Relaxed structures: MoPt4

Biaxial strain was applied to MoPt4 in the (001) plane. Positive strain is tensile. The atoms and the rest of the lattice relaxed, so that the only stress is the imposed one.

MoPt4 (I4/m), relaxed in PBEsol (VASP):
{"group": "I4/m", "cell": {"a": 6.201, "c": 3.885}, "sites": [["Mo", "2a", 0, 0, 0], ["Pt", "8h", 0.1025, 0.7047, 0.5]]}

MoPt4 (I4/m), -1.2% biaxial strain in the (001) plane, relaxed in r2SCAN (VASP):
{"group": "I4/m", "cell": {"a": 6.168, "c": 3.962}, "sites": [["Mo", "2a", 0, 0, 0], ["Pt", "8h", 0.103, 0.7046, 0.5]]}

MoPt4 (I4/m), -1.2% biaxial strain in the (001) plane, relaxed in PBEsol (VASP):
{"group": "I4/m", "cell": {"a": 6.126, "c": 3.936}, "sites": [["Mo", "2a", 0, 0, 0], ["Pt", "8h", 0.1027, 0.7043, 0.5]]}

MoPt4 (I4/m), +1.2% biaxial strain in the (001) plane, relaxed in r2SCAN (VASP):
{"group": "I4/m", "cell": {"a": 6.317, "c": 3.857}, "sites": [["Mo", "2a", 0, 0, 0], ["Pt", "8h", 0.1022, 0.7058, 0.5]]}

MoPt4 (I4/m), +1.2% biaxial strain in the (001) plane, relaxed in PBEsol (VASP):
{"group": "I4/m", "cell": {"a": 6.275, "c": 3.834}, "sites": [["Mo", "2a", 0, 0, 0], ["Pt", "8h", 0.1023, 0.7052, 0.5]]}

MoPt4 (I4/m), +2.4% biaxial strain in the (001) plane, relaxed in r2SCAN (VASP):
{"group": "I4/m", "cell": {"a": 6.392, "c": 3.805}, "sites": [["Mo", "2a", 0, 0, 0], ["Pt", "8h", 0.1017, 0.7064, 0.5]]}

MoPt4 (I4/m), +2.4% biaxial strain in the (001) plane, relaxed in PBEsol (VASP):
{"group": "I4/m", "cell": {"a": 6.349, "c": 3.784}, "sites": [["Mo", "2a", 0, 0, 0], ["Pt", "8h", 0.102, 0.7057, 0.5]]}

MoPt4 (I4/m), +2.4% biaxial strain in the (001) plane, other dimensions held, relaxed in r2SCAN (VASP):
{"group": "I4/m", "cell": {"a": 6.392, "c": 3.909}, "sites": [["Mo", "2a", 0, 0, 0], ["Pt", "8h", 0.1025, 0.7069, 0.5]]}

MoPt4 (I4/m), +2.4% biaxial strain in the (001) plane, other dimensions held, relaxed in PBEsol (VASP):
{"group": "I4/m", "cell": {"a": 6.349, "c": 3.884}, "sites": [["Mo", "2a", 0, 0, 0], ["Pt", "8h", 0.1026, 0.7062, 0.5]]}
